Relaxed surfaces of LiRh2O4 (Fd-3m)

Miller indices refer to the conventional cell with roughly a = 8.5 Å. A slab's termination, or an adsorbate's site, needn't be the most stable one. Unless it was free, the lattice is the bulk crystal's, which may come from another functional.

A (100) slab (8 Li, 32 O and 16 Rh atoms, net moment 6.5 μB), relaxed in RPBE:
56
Lattice="8.657 0 0 0 8.657 0 0 0 22.997" pbc="T T F"
Li 7.575 1.082 7.76
O 2.321 0.165 8.221
O 4.172 1.999 8.221
O 6.658 4.485 8.221
O 8.492 6.336 8.221
Rh 4.267 0.034 8.31
Rh 2.226 2.13 8.31
O 0.147 2.311 8.285
Rh 8.623 4.39 8.31
Rh 6.527 6.431 8.31
O 6.346 8.51 8.285
O 1.974 4.138 8.401
O 4.519 6.683 8.401
Li 5.354 3.303 9.277
Li 1.139 7.518 9.277
O 2.044 2.278 10.297
O 0.114 4.208 10.297
O 6.379 6.613 10.297
O 4.449 8.543 10.297
Rh 0.004 2.168 10.4
Rh 2.167 4.331 10.433
Rh 4.326 6.49 10.433
Rh 6.489 8.653 10.4
O 8.53 0.127 10.499
O 6.619 2.038 10.499
O 4.202 4.455 10.553
O 2.291 6.366 10.553
Li 3.246 1.082 11.499
Li 7.575 5.411 11.499
O 6.619 0.127 12.444
O 8.53 2.038 12.444
O 2.291 4.455 12.498
O 4.202 6.366 12.498
Rh 8.654 0.003 12.564
Rh 6.495 2.162 12.564
Rh 4.333 4.324 12.597
Rh 2.16 6.497 12.597
O 4.443 2.284 12.7
O 6.373 4.214 12.7
O 0.12 6.607 12.7
O 2.05 8.537 12.7
Li 1.025 3.189 13.72
Li 5.468 7.632 13.72
O 6.302 2.355 14.596
O 0.19 8.467 14.596
Rh 2.198 0.062 14.687
Rh 4.294 2.103 14.687
O 4.476 4.181 14.712
Rh 6.555 4.363 14.687
Rh 8.595 6.459 14.687
O 2.017 6.64 14.712
O 4.163 0.156 14.776
O 2.33 2.008 14.776
O 8.501 4.494 14.776
O 6.649 6.327 14.776
Li 3.246 5.411 15.237

A (100) slab with O added as an adsorbate (8 Li, 33 O and 16 Rh atoms, net moment 5.8 μB), relaxed in RPBE with the first 29 atoms held:
57
Lattice="8.657 0 0 0 8.657 0 0 0 22.997" pbc="T T F"
Li 7.575 1.082 6.51
O 2.321 0.165 6.971
O 4.172 1.999 6.971
O 0.147 2.311 7.035
O 6.658 4.485 6.971
O 8.492 6.336 6.971
O 6.346 8.51 7.035
Rh 4.267 0.034 7.06
Rh 2.226 2.13 7.06
Rh 8.623 4.39 7.06
Rh 6.527 6.431 7.06
O 1.974 4.138 7.151
O 4.519 6.683 7.151
Li 5.354 3.303 8.027
Li 1.139 7.518 8.027
O 2.044 2.278 9.047
O 0.114 4.208 9.047
O 6.379 6.613 9.047
O 4.449 8.543 9.047
Rh 0.004 2.168 9.15
Rh 6.489 8.653 9.15
O 8.53 0.127 9.249
O 6.619 2.038 9.249
Rh 2.167 4.331 9.183
Rh 4.326 6.49 9.183
O 4.202 4.455 9.303
O 2.291 6.366 9.303
Li 3.246 1.082 10.249
Li 7.575 5.411 10.249
O 6.62 0.141 11.191
O 8.532 2.032 11.189
O 2.297 4.456 11.24
O 4.189 6.38 11.241
Rh 8.652 0.004 11.313
Rh 6.472 2.171 11.319
Rh 4.333 4.32 11.343
O 6.377 4.23 11.44
Rh 2.157 6.494 11.35
O 0.113 6.601 11.449
O 2.046 8.527 11.444
O 4.463 2.3 11.473
Li 1.053 3.197 12.427
Li 5.468 7.664 12.473
O 6.329 2.332 13.313
O 0.206 8.452 13.33
Rh 2.226 0.049 13.414
O 2.397 2.004 13.4
O 4.453 4.208 13.396
Rh 6.542 4.355 13.415
Rh 8.619 6.451 13.436
O 4.189 0.202 13.463
O 8.49 4.493 13.511
O 6.685 6.312 13.516
O 2.048 6.62 13.474
Rh 4.308 2.134 13.696
Li 3.225 5.367 14.133
O 4.52 2.354 15.427

A (100) slab with Cl added as an adsorbate (1 Cl, 8 Li, 32 O and 16 Rh atoms, net moment 6.3 μB), relaxed in RPBE with the first 29 atoms held:
57
Lattice="8.657 0 0 0 8.657 0 0 0 22.997" pbc="T T F"
Li 7.575 1.082 6.51
O 2.321 0.165 6.971
O 4.172 1.999 6.971
O 0.147 2.311 7.035
O 6.658 4.485 6.971
O 8.492 6.336 6.971
O 6.346 8.51 7.035
Rh 4.267 0.034 7.06
Rh 2.226 2.13 7.06
Rh 8.623 4.39 7.06
Rh 6.527 6.431 7.06
O 1.974 4.138 7.151
O 4.519 6.683 7.151
Li 5.354 3.303 8.027
Li 1.139 7.518 8.027
O 2.044 2.278 9.047
O 0.114 4.208 9.047
O 6.379 6.613 9.047
O 4.449 8.543 9.047
Rh 0.004 2.168 9.15
Rh 6.489 8.653 9.15
O 8.53 0.127 9.249
O 6.619 2.038 9.249
Rh 2.167 4.331 9.183
Rh 4.326 6.49 9.183
O 4.202 4.455 9.303
O 2.291 6.366 9.303
Li 3.246 1.082 10.249
Li 7.575 5.411 10.249
O 6.63 0.135 11.196
O 8.532 2.034 11.193
O 2.297 4.46 11.244
O 4.203 6.377 11.241
Rh 0.005 0.004 11.312
Rh 6.484 2.168 11.315
Rh 4.333 4.328 11.342
Rh 2.17 6.496 11.352
O 0.126 6.605 11.448
O 2.057 8.531 11.409
O 4.442 2.281 11.466
O 6.379 4.231 11.45
Li 1.019 3.195 12.457
Li 5.482 7.637 12.495
O 6.285 2.386 13.306
O 0.216 8.455 13.341
Rh 2.237 0.064 13.381
O 2.338 2.003 13.43
O 4.464 4.211 13.401
Rh 6.54 4.374 13.434
Rh 8.627 6.457 13.432
O 4.178 0.19 13.477
O 8.49 4.5 13.523
O 6.688 6.332 13.526
O 2.062 6.619 13.474
Rh 4.295 2.146 13.569
Li 3.191 5.309 14.196
Cl 4.353 2.347 15.877

A (100) slab (12 Li, 48 O and 24 Rh atoms, net moment 11.5 μB), relaxed in r2SCAN:
84
Lattice="8.48 0 0 0 8.48 0 0 0 27.06" pbc="T T F"
Li 7.42 1.06 7.698
O 2.247 0.154 8.219
O 4.113 1.966 8.219
O 6.509 4.362 8.219
O 8.331 6.239 8.219
Rh 4.17 0.025 8.28
Rh 2.19 2.095 8.28
O 0.144 2.269 8.257
Rh 8.45 4.315 8.282
Rh 6.39 6.285 8.282
O 6.216 8.331 8.257
O 1.955 4.079 8.367
O 4.405 6.521 8.367
Li 5.264 3.213 9.293
Li 1.096 7.387 9.293
O 2.016 2.23 10.226
O 0.103 4.14 10.229
O 6.257 6.46 10.229
O 4.344 8.37 10.226
Rh 0.002 2.125 10.333
Rh 6.358 8.475 10.333
O 8.374 0.107 10.433
O 6.466 2.013 10.433
Rh 2.124 4.25 10.371
Rh 4.236 6.35 10.371
O 4.132 4.342 10.509
O 2.228 6.259 10.509
Li 3.18 1.06 11.388
Li 7.42 5.3 11.439
O 6.476 0.104 12.346
O 8.364 2.016 12.346
O 2.226 4.368 12.402
O 4.134 6.232 12.402
Rh 0.009 0 12.458
Rh 6.351 2.12 12.458
O 4.336 2.192 12.516
Rh 4.241 4.221 12.517
Rh 2.119 6.379 12.517
O 2.024 8.408 12.516
O 6.273 4.138 12.579
O 0.087 6.462 12.579
Li 1.042 3.18 13.53
Li 5.318 7.42 13.53
Rh 4.241 2.139 14.543
O 6.273 2.222 14.481
O 4.336 4.168 14.544
O 2.024 6.432 14.544
O 0.087 8.378 14.481
Rh 2.119 8.461 14.543
Rh 6.351 4.24 14.602
Rh 0.009 6.36 14.602
O 4.134 0.128 14.658
O 2.226 1.992 14.658
O 8.364 4.344 14.714
O 6.476 6.256 14.714
Li 7.42 1.06 15.621
Li 3.18 5.3 15.672
O 2.228 0.102 16.551
O 4.132 2.019 16.551
O 6.466 4.347 16.627
O 8.374 6.253 16.627
Rh 4.236 0.01 16.69
Rh 2.124 2.11 16.69
Rh 0.002 4.235 16.727
Rh 6.358 6.365 16.727
O 0.103 2.22 16.831
O 2.016 4.13 16.834
O 4.344 6.47 16.834
O 6.257 8.38 16.831
Li 5.264 3.147 17.767
Li 1.096 7.453 17.767
O 1.955 2.281 18.693
O 4.405 8.319 18.693
Rh 6.39 0.075 18.778
O 8.331 0.122 18.841
O 6.509 1.999 18.841
Rh 8.45 2.045 18.778
O 0.144 4.091 18.803
Rh 2.19 4.265 18.78
O 4.113 4.394 18.841
O 2.247 6.206 18.841
Rh 4.17 6.335 18.78
O 6.216 6.509 18.803
Li 7.42 5.3 19.362

A (100) slab (6 Li, 24 O and 12 Rh atoms, net moment 5.7 μB), relaxed in r2SCAN with the first 14 atoms held:
42
Lattice="5.9963 0 0 0 5.9963 0 0 0 26.1015" pbc="T T F"
Li 1.499 2.998 11.41
O 4.497 1.356 12.369
O 4.497 4.641 12.369
Rh 0 0 12.47
Rh 2.998 0 12.47
O 1.499 1.356 12.572
O 1.499 4.641 12.572
Li 4.497 2.998 13.53
O 0.144 0 14.489
O 2.855 0 14.489
Rh 1.499 1.499 14.59
Rh 1.499 4.497 14.59
O 0.144 2.998 14.692
O 2.855 2.998 14.692
Li 4.497 0 7.674
O 1.499 1.7 8.247
O 1.499 4.296 8.247
O 4.497 1.672 8.263
Rh 0.066 2.998 8.295
Rh 2.932 2.998 8.295
O 4.497 4.325 8.263
Li 1.499 0 9.335
O 3.15 2.998 10.24
O 5.845 2.998 10.24
Rh 4.497 1.502 10.348
Rh 4.497 4.495 10.348
O 3.15 0 10.447
O 5.845 0 10.447
Li 4.497 0 15.633
O 1.499 1.637 16.61
O 1.499 4.359 16.61
Rh 0.015 2.998 16.719
Rh 2.983 2.998 16.719
O 4.497 1.65 16.836
O 4.497 4.346 16.836
Li 1.499 0 17.853
O 3.241 2.998 18.728
O 5.754 2.998 18.728
Rh 4.497 1.442 18.783
Rh 4.497 4.554 18.783
O 3.213 0 18.851
O 5.781 0 18.851

A (111) slab (12 Li, 48 O and 24 Rh atoms, net moment 6.6 μB), relaxed in r2SCAN:
84
Lattice="5.9963 0 0 0 10.3859 0 0 0 29.0278" pbc="T T F"
Rh 4.497 2.558 7.187
Li 1.499 4.333 8.176
Li 4.497 9.48 8.168
O 3.145 3.359 8.339
O 5.849 3.359 8.339
O 4.497 1.015 8.368
O 1.499 0.841 8.592
O 1.499 6.114 8.663
O 4.497 6.058 8.657
O 0.057 8.618 8.678
O 2.942 8.618 8.678
Rh 0.004 1.715 9.595
Rh 2.994 1.715 9.595
Rh 4.497 4.306 9.599
Rh 0.029 6.927 9.612
Rh 2.97 6.927 9.612
Rh 1.499 9.467 9.589
O 1.499 2.423 10.739
O 4.497 2.574 10.652
O 1.499 7.772 10.724
O 0.167 0.118 10.78
O 2.831 0.118 10.78
O 3.174 5.234 10.776
O 5.821 5.234 10.776
O 4.497 7.56 10.811
Li 1.499 4.315 11.469
Li 4.497 9.502 11.476
Rh 1.499 0.882 12.084
Rh 4.497 6.017 12.091
Li 4.497 2.549 12.657
Li 1.499 7.815 12.708
O 4.497 4.415 13.334
O 3.141 6.865 13.344
O 5.854 6.865 13.344
O 0.134 1.629 13.375
O 2.865 1.629 13.375
O 1.499 4.322 13.445
O 1.499 9.726 13.403
O 4.497 9.522 13.478
Rh 1.499 2.596 14.514
Rh 3.015 5.182 14.473
Rh 5.979 5.182 14.473
Rh 4.497 7.789 14.514
Rh 3.015 0.011 14.555
Rh 5.979 0.011 14.555
O 4.497 6.057 15.549
O 1.499 0.871 15.583
O 1.499 5.853 15.625
O 4.497 0.778 15.693
O 0.134 3.564 15.653
O 2.865 3.564 15.653
O 3.141 8.714 15.684
O 5.854 8.714 15.684
Li 1.499 7.764 16.32
Li 4.497 2.644 16.371
Rh 1.499 4.311 16.944
Rh 4.497 9.562 16.937
Li 1.499 0.878 17.559
Li 4.497 6.077 17.552
O 0.167 5.075 18.248
O 2.831 5.075 18.248
O 4.497 8.019 18.217
O 1.499 2.77 18.289
O 1.499 7.807 18.304
O 3.174 10.345 18.252
O 5.821 10.345 18.252
O 4.497 2.619 18.376
Rh 4.497 0.887 19.429
Rh 0.004 3.478 19.433
Rh 2.994 3.478 19.433
Rh 1.499 6.111 19.439
Rh 0.029 8.652 19.415
Rh 2.97 8.652 19.415
O 1.499 4.352 20.436
O 0.057 6.961 20.35
O 2.942 6.961 20.35
O 1.499 9.465 20.365
O 4.497 9.521 20.371
O 3.145 1.834 20.689
O 5.849 1.834 20.689
O 4.497 4.178 20.66
Li 1.499 0.86 20.852
Li 4.497 6.099 20.86
Rh 4.497 2.635 21.841

A (311) slab (8 Li, 32 O and 16 Rh atoms, net moment 5.7 μB), relaxed in r2SCAN with the first 22 atoms held:
56
Lattice="5.9963 0 0 -2.9981 9.9437 0 0 0 24.5673" pbc="T T F"
Rh 1.499 2.26 10.458
Rh 0 7.232 10.458
Rh 2.998 7.232 10.458
Li 4.497 0.452 10.777
O -1.499 8.501 10.944
O 1.499 8.415 11.128
O 0.144 3.573 11.189
O 2.855 3.573 11.189
Rh 1.499 4.972 11.736
O 1.499 1.529 12.345
O 0.144 6.371 12.284
O 2.855 6.371 12.284
O 4.497 1.443 12.528
Li -1.499 9.492 12.695
Rh 0 2.712 13.015
Rh 2.998 2.712 13.015
Rh 1.499 7.684 13.015
Li -1.499 5.876 13.334
O 1.499 3.981 13.501
O 4.497 3.895 13.684
O 0.144 8.996 13.746
O 2.855 8.996 13.746
O 3.208 5.547 7
O 4.504 0.655 7.407
O 1.503 0.659 7.481
Rh -1.755 6.622 7.914
Li 1.406 8.752 7.871
Rh -0.056 1.819 7.973
Rh 3.063 1.82 7.968
Li 1.927 4.856 8.408
O 1.508 3.029 8.522
O 4.502 3.018 8.487
O -0.213 7.983 8.551
O 3.134 8.101 8.583
Rh -1.491 9.456 9.14
O 0.173 0.939 9.708
O 2.841 0.931 9.701
O -1.478 6.035 9.761
O 1.504 5.958 9.954
Li 4.53 4.016 10.176
Rh 4.486 0.482 14.303
O -0.179 1.888 14.888
O 3.182 1.92 14.909
O 1.427 6.968 14.937
O -1.568 6.866 15.011
Li 1.612 5.015 15.176
Li 1.497 1.258 15.619
Rh 4.529 3.31 15.571
Rh -0.092 8.168 15.578
Rh 2.975 8.16 15.553
O -1.552 9.33 16.03
O 1.455 9.36 15.997
O 0.087 4.322 16.237
O 3.176 4.59 16.196
Rh -1.204 5.65 16.517
O -0.333 7.123 17.206

A (310) slab (16 Li, 64 O and 32 Rh atoms, net moment 11.7 μB), relaxed in r2SCAN:
112
Lattice="8.48 0 0 0 13.4081 0 0 0 25.1949" pbc="T T F"
O 1.186 13.282 6.594
O 2.306 5.431 7.424
O 5.981 5.389 7.548
Rh 4.191 5.842 7.683
Rh 2.069 0.541 7.839
O 4.121 7.782 7.753
Rh 2.192 7.323 7.947
O 4.002 0.65 7.968
O 0.195 7.421 8.084
Li 1.194 4.138 8.205
Li 3.806 9.764 8.412
O 2.099 2.412 8.477
Rh 4.196 2.626 8.533
O 1.994 9.237 8.596
Rh 8.446 9.357 8.6
O 6.12 2.784 8.694
O 6.497 9.509 8.657
O 4.274 4.495 9.2
O 8.33 11.195 9.174
Rh 6.299 4.592 9.287
Li 5.451 7.971 9.335
O 4.355 11.338 9.395
Rh 6.414 11.27 9.386
O 8.337 4.703 9.452
Li 7.114 1.461 9.608
O 2.132 0.032 9.75
O 1.996 6.845 9.839
Rh 4.184 13.308 9.856
O 6.19 13.251 9.913
Rh 8.449 6.661 9.954
O 6.442 6.483 10.072
O 4.063 1.857 10.342
O 0.06 8.639 10.429
Rh 2.066 1.942 10.513
Li 1.034 11.957 10.548
Li 3.166 5.337 10.612
Rh 2.073 8.707 10.592
O 4.088 8.748 10.637
O 0.066 2.018 10.755
O 2.033 3.832 11.2
Rh 0 3.979 11.33
O 6.476 4.091 11.283
Rh 4.231 10.654 11.314
O 6.248 10.763 11.254
O 2.215 10.574 11.358
O 4.322 12.62 11.764
Li 5.266 2.658 11.931
O 8.328 5.933 11.87
Rh 6.342 12.689 11.879
Rh 6.316 5.996 12.014
O 4.29 6.196 12.002
Li 7.444 9.337 12.001
O 8.354 12.751 11.953
O 2.024 1.477 12.478
O 6.438 1.151 12.623
Rh 8.473 1.262 12.617
Rh 4.233 8.124 12.577
O 2.198 8.235 12.572
O 6.264 7.908 12.717
Li 3.204 0.048 13.194
O 0.05 3.19 13.193
Rh 2.076 3.389 13.18
O 4.114 10.043 13.241
O 4.088 3.453 13.325
Li 1.026 6.727 13.264
Rh 2.102 10.105 13.316
O 0.082 10.174 13.431
O 6.455 12.22 13.837
O 2.236 5.295 13.912
Rh 4.24 5.407 13.865
O 2.008 12.03 13.941
Rh 8.471 12.14 13.881
O 6.273 5.554 13.995
O 4.306 7.367 14.44
O 8.328 0.638 14.558
Rh 6.313 0.678 14.603
Li 7.406 4.048 14.583
Li 5.274 10.837 14.647
Rh 6.306 7.444 14.682
O 4.3 0.746 14.766
O 8.303 7.529 14.853
O 2.202 2.902 15.123
Rh 4.209 2.725 15.241
O 1.95 9.543 15.282
Rh 8.424 9.486 15.339
O 6.236 2.54 15.356
O 6.372 9.354 15.445
Li 2.874 7.924 15.587
O 4.097 4.682 15.743
O 0.115 11.456 15.8
Rh 2.174 11.524 15.809
Li 1.211 1.414 15.86
Rh 2.059 4.793 15.908
O 0.034 4.89 15.995
O 4.09 11.598 16.021
O 1.88 6.602 16.501
O 2.257 13.285 16.538
Rh 4.206 0.029 16.595
O 6.234 0.149 16.599
Rh 8.436 6.759 16.661
O 6.339 6.974 16.717
Li 8.046 13.03 16.783
Li 5.434 5.248 16.99
O 4.435 1.965 17.111
Rh 6.432 2.063 17.248
O 8.242 8.736 17.227
O 8.361 1.604 17.442
Rh 6.31 8.844 17.355
Rh 8.431 3.543 17.511
O 1.741 3.997 17.647
O 6.547 3.955 17.771
O 5.426 9.511 18.601
